Relaxed structures from a DFT study of interstitial Si in GaAl7N8 (Cm)

They can include metastable forms and reference structures, such as a clean host or a free molecule. Learned potentials proposed many of the starting structures, and made any amorphous part.

A periodic cell (Al56Ga8N64Si, charge -1, atomic moments summing to 0.5 μB), relaxed in r2SCAN:
129
Lattice="-10.0192 -6.2314 0.0014 10.0192 -6.2314 -0.0014 -0.0004 -6.2314 10.7936" pbc="T T T"
N -1.895 -9.33 0.001
Al 0.017 -9.34 0.008
N 3.069 -9.335 0.008
Ga 5.024 -9.329 0.013
N -6.908 -6.23 0.001
Al -5.006 -6.221 0.004
N -1.939 -6.217 0.005
N 8.083 -6.215 0.023
N -1.901 -3.107 0.001
Al -2.497 -10.905 0.865
N 0.65 -10.874 0.897
Al 2.533 -10.904 0.903
Al -7.533 -7.779 0.894
Al -2.503 -7.765 0.882
N 0.622 -7.813 0.928
Al 2.516 -7.779 0.913
Al 7.547 -7.776 0.919
N -4.393 -7.734 0.889
N 5.652 -7.74 0.917
N -4.372 -4.697 0.916
Al -2.479 -4.657 0.908
Al 2.489 -4.677 0.89
N 5.624 -4.713 0.884
N 0.606 -4.636 0.913
N 0.601 -1.588 0.913
N -1.844 -10.913 2.587
Al -5.072 -7.725 2.635
Al 4.945 -4.697 2.642
Al 0.017 -14.013 2.709
Al 0.036 -10.89 2.673
N 3.184 -10.928 2.681
N -1.909 -7.801 2.668
Al 0.004 -7.829 2.719
N 3.177 -7.762 2.684
Al 5.066 -7.762 2.697
N 8.132 -7.756 2.717
N -6.954 -7.747 2.673
Al -4.951 -4.673 2.696
N -1.882 -4.661 2.701
Al 0.023 -4.67 2.705
N 3.065 -4.707 2.673
Al -2.71 -9.41 3.3
N 0.813 -9.365 3.435
N -4.611 -9.308 3.372
Al 2.654 -9.347 3.54
N -4.352 -6.232 3.545
Al -2.465 -12.368 3.644
N 0.603 -12.443 3.598
Al 2.502 -12.445 3.587
Al -7.43 -9.343 3.6
N 5.632 -9.336 3.595
Al 7.546 -9.323 3.592
N 0.579 -6.252 3.596
Al -2.457 -6.235 3.62
Al 2.484 -6.248 3.584
N 5.649 -6.201 3.558
N 0.66 -3.113 3.556
N -2.93 -10.078 4.956
Al -4.751 -9.447 5.343
Ga 0.443 -9.439 5.34
N -1.838 -12.552 5.438
Al 0.055 -12.484 5.416
N 3.103 -12.486 5.368
Ga -9.972 -9.356 5.395
N -6.816 -9.367 5.386
N 3.146 -9.358 5.394
Al 5.05 -9.353 5.396
N 8.103 -9.316 5.386
Ga 4.979 -6.276 5.383
Ga -4.993 -6.242 5.369
Al 0.033 -6.237 5.416
N 3.053 -6.247 5.37
N -1.876 -6.051 5.421
Si -1.668 -9.098 5.52
Al 2.581 -14.062 6.282
Al -2.471 -14.048 6.314
N 0.676 -14.015 6.322
Al 2.631 -10.954 6.326
Al -7.439 -10.894 6.302
N 5.639 -10.872 6.325
Al 7.535 -10.804 6.318
N -4.416 -7.791 6.348
Al 2.574 -7.777 6.321
N 5.649 -7.848 6.327
N 0.667 -4.703 6.324
Al -2.679 -11.163 6.385
N 0.795 -11.047 6.366
N 0.725 -7.725 6.35
N -4.567 -11.035 6.47
Al -2.588 -7.404 6.528
Al -4.979 -14.018 8.111
N -1.878 -14.005 8.109
Al 0.032 -14.012 8.089
N 3.11 -14.024 8.108
Al 4.995 -14.029 8.108
Al -9.982 -10.901 8.095
N -6.951 -10.897 8.146
N -1.908 -10.926 8.111
Al 0.007 -10.902 8.059
N 3.166 -10.899 8.125
Al 5.047 -10.896 8.112
N 8.139 -10.877 8.113
Al 0.007 -7.786 8.084
N 3.15 -7.792 8.115
Al -5.072 -10.925 8.191
N -1.886 -7.683 8.247
Al -2.465 -15.553 9.004
N 0.591 -15.566 9.004
Al 2.486 -15.567 9.007
Al -7.507 -12.469 9.001
N -4.405 -12.475 9.032
Al -2.507 -12.464 9.02
N 0.63 -12.452 8.955
Al 2.523 -12.458 8.987
N 5.614 -12.459 8.995
N 0.595 -9.351 8.98
N -4.389 -9.347 8.969
Al -2.49 -9.325 8.98
Al 2.505 -9.347 8.983
N 5.664 -9.34 8.963
N 0.631 -6.234 8.957
Al 7.512 -12.397 9.067
Ga -5.016 -15.568 10.79
Ga -10.013 -12.454 10.786
Ga 0.007 -12.463 10.788
N 3.105 -12.463 10.788
Al 5.009 -12.466 10.781
Al -0.002 -9.344 10.782
N 3.047 -9.343 10.789

A periodic cell (Al56Ga8N64Si, charge +1, atomic moments summing to 0.5 μB), relaxed in r2SCAN:
129
Lattice="-10.0192 -6.2314 0.0014 10.0192 -6.2314 -0.0014 -0.0004 -6.2314 10.7936" pbc="T T T"
Al 0.014 -9.495 0.015
N -1.891 -9.316 0.021
Al -5.026 -6.226 0.01
N -1.963 -3.068 0.018
N -2.171 -6.065 0.078
Si -0.57 -5.847 0.713
N 0.607 -10.983 0.923
Al -2.525 -10.888 0.913
Al 2.503 -10.942 0.902
Al -7.533 -7.793 0.909
N -4.43 -7.761 0.926
Al -2.558 -7.791 0.941
N 5.568 -7.746 0.927
Al 7.476 -7.741 0.916
Al 2.442 -4.667 0.916
N 5.589 -4.709 0.913
N 0.595 -1.578 0.929
N 0.903 -8.243 1.033
Al 2.714 -7.963 1.002
N -4.517 -4.674 0.965
Al -2.705 -4.507 0.987
N 0.509 -4.472 1.02
Al -0.012 -14.012 2.706
N -1.904 -10.893 2.695
Al 0.004 -10.902 2.702
N 3.07 -10.904 2.713
Al 4.954 -10.894 2.745
N -6.926 -7.789 2.7
Al -5.029 -7.788 2.711
N -1.913 -7.794 2.705
Al 0.014 -7.771 2.654
Al 5.048 -7.779 2.749
N 8.098 -7.78 2.703
N 3.089 -4.688 2.684
Al 4.998 -4.674 2.701
N -1.94 -4.637 2.724
N 3.176 -7.791 2.773
Al -0.024 -4.633 2.829
N 0.579 -12.461 3.597
Al 2.476 -12.468 3.597
Al -2.481 -12.442 3.612
Al -2.515 -9.351 3.6
Al -7.501 -9.349 3.599
N -4.424 -9.349 3.589
N 0.604 -9.337 3.568
Al 2.492 -9.346 3.617
N 5.605 -9.346 3.618
Al 7.493 -9.314 3.633
N -4.403 -6.227 3.559
Al -2.51 -6.232 3.605
N 0.615 -6.228 3.621
Al 2.51 -6.236 3.611
N 5.647 -6.21 3.573
N 0.625 -3.087 3.589
Ga -5.006 -12.457 5.41
N -1.894 -12.461 5.411
Al 0.014 -12.465 5.391
N 3.054 -12.467 5.395
Ga 5.007 -12.463 5.398
N -6.896 -9.369 5.385
Al -4.991 -9.356 5.394
N -1.958 -9.35 5.399
Ga -0.007 -9.349 5.387
N 3.111 -9.344 5.401
Al 5.012 -9.341 5.412
N 8.065 -9.336 5.418
Al 0.013 -6.251 5.41
N -1.893 -6.226 5.395
N 3.064 -6.236 5.404
Ga -0.006 -3.132 5.398
Al -2.505 -14.004 6.319
N 0.631 -14.022 6.253
Al 2.523 -14.047 6.272
Al -7.508 -10.912 6.298
N -4.378 -10.873 6.329
Al -2.485 -10.907 6.313
N 0.622 -10.931 6.302
Al 2.511 -10.893 6.282
N 5.642 -10.872 6.311
Al 7.527 -10.906 6.302
N -4.371 -7.821 6.296
Al -2.487 -7.785 6.291
N 0.618 -7.77 6.326
Al 2.511 -7.796 6.308
N 5.627 -7.818 6.335
N 0.615 -4.717 6.323
Al 0.011 -14.073 7.985
N 3.189 -14.089 8.047
Al -5.014 -14.018 8.109
N -1.877 -13.991 8.124
N -6.905 -10.929 8.086
Al -5.009 -10.915 8.092
N -1.859 -10.916 8.114
Al 0.04 -10.931 8.082
Al 5.055 -10.87 8.081
N 8.117 -10.899 8.106
N 3.171 -10.849 8.06
Al -4.954 -7.824 8.066
N -1.903 -7.778 8.097
Al -0.001 -7.799 8.089
N 3.108 -7.8 8.103
Al 0 -4.695 8.092
N 0.847 -12.544 8.636
Al 2.708 -12.465 8.808
N -4.35 -9.367 8.939
Al -2.476 -15.561 9.007
N 0.605 -15.582 8.992
Al 2.53 -15.608 8.963
Al -7.506 -12.476 8.995
N -4.421 -12.461 9.005
N 5.566 -12.465 8.987
Al 7.491 -12.457 8.986
Al -2.526 -12.431 8.995
N 0.578 -9.366 9.007
Al -2.472 -9.347 8.984
Al 2.489 -9.347 8.986
N 5.651 -9.331 8.973
N 0.614 -6.247 8.952
Ga 0.873 -13.164 10.408
N 3.119 -15.657 10.737
Ga -4.999 -9.35 10.748
N -6.923 -12.492 10.792
N 2.98 -12.517 10.765
Al 4.986 -12.458 10.786
N 8.028 -12.442 10.785
N 3.017 -9.37 10.792
Al -0.054 -9.267 10.789
Ga 4.972 -9.346 10.791
Ga -0.033 -6.267 10.779

A periodic cell (Al56Ga8N64Si, charge +3, atomic moments summing to 0.6 μB), relaxed in r2SCAN:
129
Lattice="-10.0192 -6.2314 0.0014 10.0192 -6.2314 -0.0014 -0.0004 -6.2314 10.7936" pbc="T T T"
Ga 0.003 -12.456 0.005
Ga -4.974 -9.346 0.042
N -1.905 -9.345 0.009
Al 0.003 -9.34 0.005
N -6.918 -6.225 0.007
Al -5.016 -6.222 0.011
Ga 0.012 -6.235 0.043
Al 5.059 -6.237 0.046
N 8.066 -6.233 0.003
Al 0.025 -3.112 0.026
N 3.099 -3.111 0.043
N 3.164 -6.239 0.059
Al -2.478 -10.905 0.924
N 0.622 -10.86 0.918
Al 2.513 -10.887 0.888
Al -7.505 -7.781 0.91
Al -2.484 -7.778 0.898
N 0.628 -7.828 0.943
Al 2.526 -7.793 0.936
N 5.66 -7.77 0.937
Al 7.546 -7.796 0.913
N -4.369 -7.738 0.914
N -4.377 -4.702 0.911
Al -2.49 -4.663 0.897
Al 2.534 -4.68 0.93
N 5.655 -4.706 0.946
N 0.639 -4.64 0.93
N 0.625 -1.587 0.923
Al -4.999 -10.913 2.715
N -1.871 -10.895 2.729
Al 0.019 -10.892 2.688
N 3.148 -10.868 2.675
N -6.868 -7.812 2.681
Al -4.979 -7.797 2.677
N -1.898 -7.773 2.693
Al 0.001 -7.786 2.708
N 3.129 -7.777 2.72
Al 5.033 -7.776 2.708
N 8.144 -7.767 2.731
N -1.901 -4.655 2.693
Al 0.001 -4.672 2.703
N 3.122 -4.684 2.716
Al -4.977 -4.642 2.68
Al 0.014 -1.569 2.687
Al 2.603 -12.457 3.435
N 0.689 -12.462 3.498
Al -2.453 -12.44 3.622
Al -7.508 -9.357 3.58
N 0.625 -9.355 3.585
N -4.412 -9.343 3.591
Al -2.519 -9.321 3.556
Al 2.523 -9.329 3.581
N 5.615 -9.336 3.607
Al 7.515 -9.335 3.59
N -4.413 -6.221 3.557
Al -2.492 -6.213 3.584
N 0.577 -6.231 3.604
Al 2.479 -6.229 3.592
N 5.671 -6.226 3.592
N 0.62 -3.113 3.561
Al 0.832 -12.574 5.282
Al -5.082 -9.317 5.347
N 2.876 -12.481 5.37
N -6.941 -9.365 5.374
N -1.999 -9.296 5.372
Ga -0.054 -9.309 5.376
N 3.095 -9.323 5.392
Al 5.007 -9.322 5.38
N 8.042 -9.332 5.406
Ga -5.003 -6.238 5.373
N -1.938 -6.203 5.397
Al -0.016 -6.226 5.398
N 3.014 -6.244 5.392
Ga 4.944 -6.245 5.379
Ga -0.014 -3.144 5.386
N -1.969 -12.35 5.548
Al -2.812 -10.717 6.199
Al -2.568 -14.058 6.326
N 0.696 -14.064 6.336
Al -7.528 -10.92 6.307
Al 2.672 -10.857 6.277
N 5.523 -10.875 6.331
Al 7.481 -10.898 6.312
N -4.587 -10.84 6.305
N -4.44 -7.814 6.306
N 0.585 -7.776 6.326
Al 2.478 -7.776 6.309
N 5.592 -7.813 6.322
Al -2.527 -7.741 6.298
N 0.59 -4.714 6.326
Al 2.588 -14.135 6.369
N 0.547 -11 6.362
Si -0.941 -11.945 6.908
N -1.967 -10.971 7.933
N 3.172 -14.068 8.122
Al -5.016 -14.003 8.103
N -1.927 -14.021 8.11
Al 0.013 -14.02 8.112
N -6.943 -10.894 8.108
Al -5.065 -10.898 8.121
N 2.941 -10.892 8.138
Al 4.999 -10.906 8.134
N 8.086 -10.91 8.097
Al 10 -10.9 8.101
Al -4.961 -7.819 8.116
N -1.909 -7.796 8.086
Al -0.008 -7.771 8.106
N 3.12 -7.746 8.087
Al 0.846 -10.877 8.264
N -4.338 -9.377 8.95
Al -2.51 -15.6 9.018
N 0.58 -15.574 8.997
Al 2.479 -15.599 9.015
N -4.443 -12.452 8.997
Al -2.578 -12.492 9.03
N 0.749 -12.525 9.041
N 5.577 -12.462 9.005
Al 7.505 -12.468 9.003
Al -7.525 -12.436 9.006
Al -2.448 -9.362 8.977
N 0.68 -9.268 9.045
N 5.595 -9.348 8.961
N 0.605 -6.221 8.958
Al 2.641 -12.585 9.092
Al 2.593 -9.201 9.081
N 3.071 -15.565 10.79
N -1.934 -12.448 10.772
N -1.871 -9.356 10.771
Ga -4.992 -9.342 10.792

A periodic cell (Al56Ga8N64Si, charge +2), relaxed in r2SCAN:
129
Lattice="-10.0192 -6.2314 0.0014 10.0192 -6.2314 -0.0014 -0.0004 -6.2314 10.7936" pbc="T T T"
N -1.959 -9.347 0.003
N -1.937 -6.254 0.001
N 8.081 -6.209 0
N -1.88 -3.116 0
Al -2.577 -10.912 0.893
Al 2.688 -10.918 0.92
Al -7.507 -7.79 0.915
N -4.443 -7.761 0.919
Al -2.576 -7.783 0.893
Al 2.687 -7.777 0.92
Al 7.548 -7.79 0.894
N 5.664 -7.74 0.895
N -4.355 -4.723 0.896
Al -2.471 -4.674 0.895
N 0.608 -4.658 0.94
Al 2.512 -4.673 0.913
N 5.576 -4.702 0.917
N 0.608 -1.573 0.94
N 0.614 -10.764 1.041
N 0.615 -7.931 1.042
Si 1.21 -9.348 2.034
N 3.288 -11.058 2.705
Al -5.022 -10.898 2.714
N -2.042 -10.946 2.692
N -6.923 -7.805 2.705
Al -5.022 -7.796 2.715
N 8.101 -7.795 2.709
N -2.041 -7.749 2.692
Al 5.136 -7.708 2.683
N 3.287 -7.638 2.706
Al -4.883 -4.756 2.684
N -1.919 -4.67 2.71
N 3.097 -4.659 2.703
Al -0.01 -4.647 2.72
Al -0.01 -1.585 2.72
Al -0.244 -11.086 2.79
Al -0.243 -7.609 2.789
N 0.222 -9.348 3.453
Al 3.085 -9.348 3.48
Al -2.535 -12.488 3.643
N 0.583 -12.489 3.619
Al 2.516 -12.494 3.605
Al -7.504 -9.348 3.61
N -4.444 -9.347 3.607
Al -2.554 -9.347 3.608
N 5.544 -9.348 3.585
Al 7.496 -9.348 3.601
N -4.377 -6.268 3.604
Al -2.535 -6.207 3.643
N 0.584 -6.206 3.619
Al 2.517 -6.201 3.605
N 5.642 -6.196 3.603
N 0.614 -3.116 3.577
Ga -5.032 -12.455 5.418
N -1.895 -12.462 5.413
Al 0.004 -12.477 5.429
N 3.039 -12.473 5.402
Ga 4.988 -12.47 5.417
N -6.922 -9.347 5.407
Al -5.016 -9.347 5.408
N -1.979 -9.347 5.402
Ga -0.039 -9.347 5.421
N 3.134 -9.347 5.354
Al 5.052 -9.347 5.44
N 8.042 -9.347 5.397
Ga 10.001 -9.347 5.408
N -1.895 -6.233 5.413
Al 0.004 -6.217 5.428
N 3.039 -6.222 5.402
Al -2.502 -14.014 6.316
N 0.612 -13.996 6.334
Al 2.508 -14.031 6.311
Al -7.511 -10.895 6.312
N -4.402 -10.872 6.327
Al -2.516 -10.909 6.313
N 0.618 -10.927 6.302
Al 2.513 -10.895 6.273
N 5.629 -10.882 6.327
Al 7.518 -10.912 6.314
N -4.401 -7.822 6.327
Al -2.516 -7.786 6.313
N 0.618 -7.767 6.302
Al 2.513 -7.799 6.273
N 5.629 -7.812 6.326
N 0.612 -4.698 6.334
N -1.898 -14.025 8.107
Al -0.004 -14.02 8.095
N 3.116 -14.025 8.099
N -6.904 -10.902 8.1
Al -5.002 -10.9 8.099
N -1.884 -10.917 8.098
Al 0.01 -10.906 8.094
N 3.101 -10.9 8.076
Al 5 -10.907 8.095
N 8.121 -10.902 8.106
Al -5.002 -7.794 8.099
N -1.884 -7.778 8.098
Al 0.009 -7.788 8.095
N 3.101 -7.795 8.077
Al 5 -7.787 8.095
Al -0.004 -4.675 8.095
N -4.353 -9.347 8.942
Al -2.532 -15.579 8.975
N 0.601 -15.579 8.997
Al 2.522 -15.579 8.98
Al -7.488 -12.464 8.98
N -4.413 -12.466 8.99
Al -2.512 -12.465 8.983
N 0.631 -12.477 8.973
Al 2.531 -12.463 8.978
N 5.606 -12.46 8.989
Al 7.507 -12.462 8.982
Al -2.463 -9.347 8.983
N 0.592 -9.347 8.99
Al 2.495 -9.347 8.974
N 5.607 -9.347 8.953
N 0.631 -6.217 8.973
Al -0.117 -15.579 10.686
N 3.13 -15.579 10.754
N -6.915 -12.472 10.783
Al -5.004 -12.473 10.775
N 3.104 -12.454 10.781
Al 5.015 -12.453 10.773
Ga -0.007 -12.435 10.779
Ga -4.936 -9.347 10.771
Al 0.02 -9.347 10.789
N 3.018 -9.347 10.783
Ga 4.964 -9.347 10.781
Ga -0.007 -6.259 10.78

A periodic cell (Al56Ga8N64Si, charge +2), relaxed in r2SCAN:
129
Lattice="-10.0192 -6.2314 0.0014 10.0192 -6.2314 -0.0014 -0.0004 -6.2314 10.7936" pbc="T T T"
N -1.883 -9.348 0
N 8.076 -6.252 -0.002
N -1.944 -6.212 0
Al -2.476 -10.905 0.899
N 0.611 -10.892 0.933
Al 2.513 -10.91 0.911
Al -7.303 -7.802 0.921
Al -2.476 -7.79 0.899
N 0.611 -7.803 0.933
Al 2.513 -7.785 0.912
N 5.582 -7.761 0.919
Al 7.449 -7.783 0.895
N -4.364 -7.743 0.907
N -4.438 -4.703 0.92
Al -2.57 -4.68 0.896
Al 2.724 -4.66 0.921
N 5.654 -4.721 0.906
N 0.569 -4.538 1.007
N 0.576 -1.696 1.006
Si 1.196 -3.12 1.91
Al -4.897 -10.961 2.704
N -1.908 -10.905 2.707
Al -0.004 -10.881 2.713
N 3.098 -10.895 2.701
Al 4.996 -10.903 2.71
N -1.907 -7.791 2.707
Al -0.004 -7.815 2.714
N 3.098 -7.801 2.702
Al 4.995 -7.792 2.71
N 8.004 -7.767 2.699
N -6.757 -7.666 2.73
Al -4.899 -7.735 2.703
N 3.265 -4.8 2.73
N -2.017 -4.697 2.701
Al -0.213 -13.855 2.795
Al -0.216 -4.842 2.796
Al -7.087 -9.349 3.511
N 0.377 -3.117 3.451
Al -2.528 -12.441 3.635
N 0.591 -12.438 3.616
Al 2.519 -12.433 3.608
N -4.43 -9.348 3.595
Al -2.507 -9.348 3.603
N 0.62 -9.348 3.571
Al 2.52 -9.348 3.605
N 5.57 -9.347 3.603
Al 7.45 -9.347 3.608
Al -2.53 -6.255 3.635
N 0.591 -6.258 3.616
Al 2.519 -6.263 3.608
N 5.644 -6.262 3.593
N -4.377 -6.202 3.594
N -1.893 -12.464 5.408
N 3.045 -12.455 5.403
Ga 4.994 -12.456 5.412
Al 0.006 -12.448 5.424
N -6.891 -9.348 5.369
Al -4.97 -9.348 5.425
N -1.964 -9.348 5.4
Ga -0.009 -9.348 5.404
N 3.099 -9.348 5.403
Al 5.002 -9.348 5.406
N 8.055 -9.348 5.391
Ga 9.991 -9.348 5.424
N -1.893 -6.232 5.408
Al 0.006 -6.248 5.424
N 3.045 -6.241 5.403
Ga 4.995 -6.239 5.412
Al -2.508 -14.016 6.309
N 0.622 -13.997 6.299
Al 2.518 -14.026 6.282
Al -7.502 -10.901 6.283
N -4.391 -10.88 6.325
Al -2.502 -10.911 6.31
N 0.617 -10.932 6.326
Al 2.512 -10.897 6.307
N 5.625 -10.871 6.32
Al 7.511 -10.911 6.308
N -4.391 -7.815 6.325
Al -2.502 -7.784 6.31
N 0.617 -7.764 6.326
Al 2.512 -7.798 6.307
N 5.625 -7.824 6.32
N 0.621 -4.699 6.299
Al -4.996 -14.026 8.094
N -1.877 -14.008 8.094
Al 0.015 -14.018 8.094
N 3.1 -14.023 8.084
Al 4.998 -14.018 8.092
Al -10.004 -10.909 8.095
N -6.919 -10.904 8.084
Al -5.021 -10.909 8.093
N -1.898 -10.903 8.103
Al -0.004 -10.909 8.084
N 3.121 -10.904 8.091
Al 5.023 -10.901 8.093
N 8.142 -10.919 8.093
N -1.898 -7.794 8.103
Al -0.003 -7.787 8.084
N 3.121 -7.792 8.09
N 5.681 -9.348 8.928
Al -2.454 -15.579 8.977
N 0.594 -15.579 8.989
Al 2.497 -15.579 8.978
Al -7.485 -12.469 8.983
N -4.413 -12.462 8.989
Al -2.513 -12.462 8.981
Al 2.534 -12.457 8.982
N 5.607 -12.465 8.988
Al 7.507 -12.466 8.979
N 0.633 -12.446 8.969
N -4.42 -9.348 8.951
Al -2.545 -9.348 8.962
N 0.603 -9.348 8.978
Al 2.528 -9.348 8.964
N 0.633 -6.249 8.968
Al -0.154 -9.348 10.642
N 3.162 -9.347 10.717
Ga -0.01 -18.669 10.774
Ga -4.913 -15.578 10.758
Al 0.02 -15.579 10.788
N 3.021 -15.579 10.786
Ga 4.968 -15.579 10.783
N -6.912 -12.464 10.789
Al -5 -12.454 10.777
Ga -0.01 -12.488 10.775
N 3.108 -12.463 10.788
Al 5.02 -12.473 10.776
N -1.982 -9.347 10.783

A periodic cell (Al28Ga4N32Si, charge +2), relaxed in r2SCAN:
65
Lattice="-5.0094 -6.2314 -5.3961 5.0094 -6.2314 5.3961 -5.0098 -6.2314 5.3975" pbc="T T T"
Al -4.726 -7.836 -2.735
Al -2.391 -9.349 -1.76
N -4.398 -6.252 -1.81
Al -2.491 -6.233 -1.809
Al -2.488 -3.116 -1.796
N -4.256 -9.348 -1.731
N -6.891 -12.383 -0.041
Al -5.03 -12.384 -0.032
N -1.946 -12.428 -0.014
N -6.952 -9.347 0.041
Ga -4.989 -9.348 0.035
N -1.88 -9.347 0.046
Al -5.028 -6.311 -0.033
N -1.944 -6.266 -0.012
Al -0.017 -9.348 0.064
N -2.072 -3.114 0.132
Al -2.722 -4.839 0.804
Al -7.508 -10.9 0.945
Al -2.5 -10.881 0.916
N 0.628 -10.865 0.935
Al -2.5 -7.814 0.917
N 0.628 -7.832 0.935
N 0.776 -4.761 0.861
N 0.773 -1.473 0.861
N -4.384 -10.933 0.95
N -4.385 -7.762 0.95
Si -1.336 -3.112 1.754
N -1.999 -14.147 2.614
N -1.998 -4.547 2.614
N -6.919 -14.009 2.697
Al -5.044 -14.005 2.703
N -6.891 -10.902 2.741
Al -4.99 -10.908 2.725
N -1.883 -10.931 2.704
Al 0.016 -10.919 2.703
Al -4.99 -7.788 2.726
N -1.882 -7.764 2.704
Al 0.016 -7.777 2.702
Al 0.279 -4.627 2.66
N -4.371 -12.487 3.543
N -4.371 -6.209 3.544
N -4.519 -15.579 3.621
Al -2.489 -12.478 3.586
N -4.396 -9.348 3.616
Al -2.486 -9.348 3.56
N 0.631 -9.348 3.557
Al -2.489 -6.218 3.587
N 0.61 -6.213 3.586
Al 2.516 -6.228 3.584
Al -2.699 -15.581 3.778
Ga -4.984 -18.658 5.383
Ga -4.982 -12.501 5.383
N -1.88 -12.545 5.354
N -1.977 -9.348 5.372
Ga -0.041 -9.348 5.353
Al -4.641 -9.35 5.464
Al 2.286 -7.624 6.198
Al -2.498 -14.027 6.341
Al -2.378 -10.967 6.262
N 0.477 -10.97 6.288
Al -2.379 -7.73 6.261
N 0.475 -7.725 6.287
N -1.882 -14.025 8.138
N -1.906 -10.918 8.092
Al -0.034 -10.922 8.1

A periodic cell (Al56Ga8N64Si, charge +4), relaxed in r2SCAN:
129
Lattice="-10.0192 -6.2314 0.0014 10.0192 -6.2314 -0.0014 -0.0004 -6.2314 10.7936" pbc="T T T"
Ga -0.007 -12.458 0.019
Ga 4.991 -9.352 0.001
Ga -5.053 -9.331 0.036
N -1.904 -9.35 0.023
Al 0.017 -9.347 0.038
Al -5.025 -6.254 0.015
N -1.921 -6.224 0.042
Ga 0.031 -6.218 0.045
N 3.097 -6.211 -0.001
Al 5 -6.244 0.034
N 8.06 -6.227 0.011
N -1.94 -3.114 0.013
Al -0.051 -3.107 0.043
N 3.042 -3.103 0.023
Al -2.503 -10.911 0.929
N 0.618 -10.872 0.936
Al 2.506 -10.903 0.912
Al -7.531 -7.768 0.93
N -4.388 -7.764 0.91
Al -2.492 -7.79 0.93
N 0.617 -7.819 0.938
Al 2.506 -7.785 0.916
N 5.612 -7.761 0.922
Al 7.506 -7.785 0.914
N -4.402 -4.728 0.892
Al -2.511 -4.662 0.927
Al 2.499 -4.668 0.934
N 5.616 -4.693 0.904
N 0.616 -4.622 0.932
N 0.606 -1.585 0.926
Al 0.003 -14.007 2.702
Al -5.017 -10.902 2.709
N -1.901 -10.89 2.709
Al 0.006 -10.894 2.712
N 3.119 -10.892 2.723
N -6.912 -7.774 2.707
Al -5.017 -7.791 2.704
N -1.899 -7.799 2.711
Al 0.002 -7.789 2.719
N 3.116 -7.777 2.721
Al 5.006 -7.771 2.68
N 8.124 -7.776 2.7
Al -5.011 -4.699 2.66
N -1.894 -4.683 2.697
Al 0.002 -4.672 2.704
N 3.11 -4.671 2.709
Al 7.553 -9.351 3.53
N 5.645 -9.349 3.506
N 0.591 -12.453 3.605
Al 2.488 -12.458 3.586
Al -2.491 -12.448 3.581
Al -7.506 -9.338 3.596
N -4.434 -9.347 3.6
Al -2.534 -9.343 3.593
N 0.651 -9.342 3.593
Al 2.537 -9.33 3.602
N -4.397 -6.227 3.56
Al -2.5 -6.237 3.589
N 0.581 -6.225 3.604
Al 2.477 -6.213 3.581
N 5.627 -6.244 3.589
N 0.615 -3.107 3.558
Al 5.167 -9.41 5.227
N 3.032 -12.459 5.402
N -1.914 -12.443 5.394
Al 0 -12.438 5.383
N 8.034 -9.371 5.367
N -6.939 -9.336 5.409
Al -5.028 -9.345 5.393
N -1.994 -9.35 5.394
Ga -0.062 -9.344 5.385
Ga -5.038 -6.263 5.378
N -1.951 -6.23 5.395
Al -0.06 -6.211 5.375
N 3.025 -6.208 5.393
Ga 4.952 -6.202 5.394
Ga 0.005 -3.13 5.373
N 3.22 -9.291 5.543
Al -2.399 -14.023 6.175
N 0.543 -13.981 6.328
Al 2.477 -14.024 6.301
Al -7.543 -10.878 6.306
N -4.421 -10.892 6.326
Al -2.532 -10.893 6.296
N 0.608 -10.916 6.326
Al 2.463 -10.934 6.276
Al 7.524 -10.927 6.292
N 5.597 -10.845 6.342
N -4.423 -7.821 6.33
Al -2.525 -7.789 6.304
N 0.504 -7.742 6.302
Al 2.325 -7.671 6.261
N 0.581 -4.706 6.32
N 5.594 -7.888 6.443
Al 4.077 -9.064 7.353
N -2.175 -13.998 8.112
Al 0.063 -14 8.112
N 3.076 -14 8.101
Al 5.145 -11.083 8.135
N -6.932 -10.915 8.104
Al -5.043 -10.908 8.083
N -1.9 -10.869 8.08
Al -0.023 -10.876 8.089
N 8.093 -10.948 8.092
N 3.21 -10.753 8.075
N 2.936 -7.852 8.06
Al -5.032 -7.844 8.102
N -1.922 -7.795 8.095
Al -0.037 -7.783 8.105
Al -0.002 -4.7 8.096
Si -4.026 -13.944 8.15
N 5.601 -9.279 8.842
N 0.522 -15.569 8.993
Al 2.474 -15.579 9.003
Al -7.522 -12.479 8.995
N -4.333 -12.493 8.98
N 5.623 -12.546 9.04
Al 7.532 -12.518 9.021
N 0.606 -12.431 8.954
Al 2.524 -12.441 9.009
N -4.406 -9.387 8.958
N 0.505 -9.35 9.027
Al -2.51 -9.326 9.005
N 0.603 -6.237 8.964
Al -2.374 -15.692 9.056
Al -2.4 -12.296 9.093
Al 2.33 -9.313 9.123
N 3.036 -15.574 10.792
N -6.91 -12.469 10.782
